Relaxed surfaces of TaPdO4 (Cmmm)

Miller indices refer to the conventional cell with roughly a = 6.5 Å, b = 6.7 Å, c = 3.1 Å. A slab's termination, or an adsorbate's site, needn't be the most stable one. Unless it was free, the lattice is the bulk crystal's, which may come from another functional.

A (010) slab (24 O, 6 Pd and 6 Ta atoms), relaxed in r2SCAN:
36
Lattice="3.0649 0 0 0 13.1679 0 0 0 24.4587" pbc="T T F"
O 1.532 0.004 7.675
O 1.532 6.588 7.675
O 0 1.986 8.704
Pd 1.532 3.296 8.711
O 0 4.605 8.701
O 0 8.57 8.704
Pd 1.532 9.88 8.711
O 0 11.189 8.701
Ta 0 0.003 8.806
Ta 0 6.587 8.806
O 1.532 0.002 10.225
O 1.532 6.586 10.225
O 1.532 3.3 10.983
O 1.532 9.884 10.983
Pd 1.532 0.006 12.229
O 0 1.297 12.226
Ta 0 3.298 12.229
O 0 5.3 12.233
Pd 1.532 6.59 12.229
O 0 7.88 12.226
Ta 0 9.882 12.229
O 0 11.884 12.233
O 1.532 3.296 13.475
O 1.532 9.88 13.475
O 1.532 0.011 14.234
O 1.532 6.595 14.234
Ta 0 0.009 15.653
Pd 1.532 3.301 15.748
Ta 0 6.593 15.653
Pd 1.532 9.885 15.747
O 0 1.992 15.758
O 0 4.611 15.754
O 0 8.576 15.758
O 0 11.195 15.754
O 1.532 0.009 16.784
O 1.532 6.593 16.784
